Relaxed structures from a DFT study of EtSH adsorbed on a free monolayer of WSe2

They can include metastable forms and reference structures, such as a clean host or a free molecule. Learned potentials proposed many of the starting structures, and made any amorphous part.

A slab (C2H6SSe32W16), relaxed in r2SCAN+rVV10 with the first atom held:
57
Lattice="13.1999 0 0 -6.5999 11.4314 0 0 0 24" pbc="T T F"
Se 1.65 0.953 5
Se 4.95 0.955 4.999
Se 8.251 0.953 4.999
Se 11.55 0.953 4.999
Se 0.001 3.811 4.999
Se 3.301 3.812 4.999
Se 6.6 3.813 4.996
Se 9.902 3.811 4.997
Se -1.649 6.669 4.999
Se 1.651 6.669 5
Se 4.95 6.668 5
Se 8.25 6.67 4.997
Se -3.3 9.526 4.997
Se 0.002 9.526 4.998
Se 3.3 9.527 5.001
Se 6.599 9.526 4.999
W -0.001 1.906 6.663
W 3.299 1.908 6.664
W 6.602 1.91 6.661
W 9.901 1.906 6.663
W -1.649 4.764 6.663
W 1.651 4.763 6.663
W 4.952 4.763 6.665
W 8.251 4.764 6.659
W -3.299 7.622 6.663
W 0.001 7.622 6.664
W 3.301 7.621 6.665
W 6.6 7.621 6.664
W -4.949 10.478 6.663
W -1.65 10.477 6.66
W 1.65 10.48 6.664
W 4.95 10.48 6.664
Se 1.648 0.951 8.326
Se 4.952 0.952 8.32
Se 8.249 0.955 8.329
Se 11.55 0.954 8.329
Se 0.001 3.811 8.328
Se 3.301 3.814 8.331
Se 6.604 3.815 8.327
Se 9.9 3.812 8.327
Se -1.65 6.669 8.328
Se 1.65 6.668 8.329
Se 4.951 6.668 8.33
Se 8.251 6.668 8.327
Se -3.299 9.527 8.328
Se -0.001 9.527 8.328
Se 3.3 9.527 8.329
Se 6.601 9.526 8.328
H 3.233 1.909 10.627
H 5.913 2.013 10.983
H -2.071 11.283 11.324
C 3.633 1.793 11.636
S 5.154 2.783 11.784
H -3.741 11.23 11.895
C 3.811 0.33 11.993
H 2.93 2.281 12.315
H 4.172 0.214 13.015

A slab (C2H6SSe32W16), relaxed in r2SCAN+rVV10 with the first atom held:
57
Lattice="13.1999 0 0 -6.5999 11.4314 0 0 0 24" pbc="T T F"
Se 1.65 0.953 5
Se 4.949 0.954 5.002
Se 8.248 0.953 5.001
Se 11.549 0.954 5.001
Se 0.001 3.811 4.996
Se 3.3 3.811 5
Se 6.598 3.811 5
Se 9.897 3.811 4.997
Se -1.651 6.671 4.999
Se 1.65 6.671 4.999
Se 4.949 6.669 5.001
Se 8.249 6.67 5
Se -3.3 9.528 5.001
Se -0.001 9.528 5.002
Se 3.299 9.527 5.001
Se 6.599 9.527 5
W 0.001 1.908 6.664
W 3.299 1.907 6.666
W 6.599 1.907 6.666
W 9.897 1.907 6.663
W -1.65 4.764 6.659
W 1.65 4.764 6.662
W 4.949 4.764 6.665
W 8.248 4.765 6.663
W -3.301 7.622 6.665
W 0 7.622 6.665
W 3.299 7.622 6.665
W 6.599 7.622 6.666
W -4.951 10.48 6.665
W -1.651 10.48 6.666
W 1.65 10.48 6.666
W 4.949 10.478 6.664
Se 1.649 0.954 8.331
Se 4.949 0.954 8.331
Se 8.249 0.955 8.331
Se 11.549 0.954 8.324
Se 0.001 3.814 8.325
Se 3.297 3.812 8.331
Se 6.599 3.812 8.33
Se 9.899 3.814 8.325
Se -1.65 6.666 8.328
Se 1.649 6.668 8.329
Se 4.949 6.669 8.33
Se 8.249 6.669 8.329
Se -3.301 9.527 8.33
Se -0.001 9.527 8.33
Se 3.299 9.527 8.331
Se 6.599 9.528 8.33
H -1.493 4 10.85
H -0.378 1.532 10.854
H 10.279 1.933 11.113
S -0.008 2.376 11.834
C -1.5 3.421 11.777
C 10.405 2.647 11.931
H 9.55 3.329 11.912
H -1.363 4.127 12.598
H 10.389 2.09 12.868

A slab (C2H6SSe32W16), relaxed in r2SCAN+rVV10 with the first atom held:
57
Lattice="13.1999 0 0 -6.5999 11.4314 0 0 0 24" pbc="T T F"
Se 1.65 0.953 5
Se 4.951 0.952 4.999
Se 8.25 0.952 4.999
Se 11.55 0.953 5.001
Se 0.003 3.811 5
Se 3.301 3.811 5
Se 6.602 3.81 5.001
Se 9.902 3.812 5
Se -1.648 6.67 5
Se 1.652 6.669 5.001
Se 4.951 6.669 5.001
Se 8.251 6.67 5
Se -3.299 9.527 5
Se 0.001 9.527 5
Se 3.302 9.526 5.001
Se 6.601 9.527 5.002
W 0.001 1.906 6.665
W 3.301 1.905 6.663
W 6.601 1.902 6.666
W 9.899 1.905 6.664
W -1.647 4.765 6.663
W 1.652 4.764 6.665
W 4.951 4.764 6.664
W 8.253 4.765 6.664
W -3.299 7.621 6.665
W 0.001 7.622 6.665
W 3.302 7.621 6.666
W 6.601 7.621 6.666
W -4.949 10.479 6.665
W -1.649 10.479 6.664
W 1.651 10.479 6.665
W 4.951 10.479 6.666
Se 8.25 0.95 8.33
Se 1.652 0.953 8.329
Se 4.949 0.951 8.329
Se 11.549 0.954 8.33
Se 0.002 3.811 8.329
Se 3.302 3.809 8.329
Se 6.602 3.81 8.325
Se 9.904 3.813 8.327
Se -1.648 6.669 8.33
Se 1.651 6.669 8.33
Se 4.952 6.668 8.331
Se 8.252 6.669 8.331
Se -3.298 9.527 8.33
Se 0.001 9.528 8.331
Se 3.3 9.527 8.331
Se 6.601 9.527 8.33
H 8.643 2.591 10.729
H 5.945 2.653 10.95
H 7.435 4.744 11.254
C 8.198 2.774 11.709
S 6.618 1.876 11.817
H 9.067 4.733 11.929
C 8.083 4.26 11.988
H 8.835 2.281 12.447
H 7.666 4.444 12.979

A slab (C2H6SSe32W16), relaxed in r2SCAN+rVV10 with the first atom held:
57
Lattice="13.1999 0 0 -6.5999 11.4314 0 0 0 24" pbc="T T F"
Se 1.65 0.953 5
Se 4.951 0.953 4.997
Se 8.251 0.951 5.002
Se 11.55 0.951 5.003
Se 0 3.809 5.002
Se 3.3 3.81 5.002
Se 6.6 3.809 5.001
Se 9.901 3.808 5.002
Se -1.648 6.665 5
Se 1.65 6.667 5.003
Se 4.949 6.667 5.002
Se 8.248 6.665 4.999
Se -3.3 9.525 4.998
Se 0.002 9.525 5.001
Se 3.3 9.525 5.003
Se 6.599 9.525 5
W 0 1.904 6.666
W 3.303 1.903 6.664
W 6.598 1.903 6.665
W 9.9 1.904 6.667
W -1.65 4.761 6.667
W 1.65 4.761 6.667
W 4.951 4.762 6.666
W 8.25 4.761 6.665
W -3.3 7.617 6.661
W 0 7.62 6.666
W 3.3 7.62 6.668
W 6.6 7.62 6.666
W -4.951 10.478 6.662
W -1.648 10.481 6.663
W 1.65 10.478 6.667
W 4.95 10.477 6.667
Se 1.652 0.951 8.329
Se 4.95 0.951 8.333
Se 8.249 0.952 8.331
Se 11.55 0.951 8.332
Se 0 3.809 8.332
Se 3.301 3.808 8.33
Se 6.6 3.807 8.33
Se 9.9 3.809 8.331
Se -1.652 6.668 8.331
Se 1.649 6.667 8.331
Se 4.951 6.667 8.331
Se 8.25 6.666 8.328
Se -3.299 9.523 8.318
Se -0.002 9.526 8.331
Se 3.3 9.525 8.332
Se 6.602 9.525 8.332
H -4.485 10.554 10.812
H -1.938 9.625 10.97
H -4.012 8.097 11.138
H 7.637 8.556 11.846
C -4.123 10.16 11.765
C -4.48 8.695 11.923
S -2.339 10.498 11.911
H -4.575 10.765 12.553
H -4.143 8.31 12.885
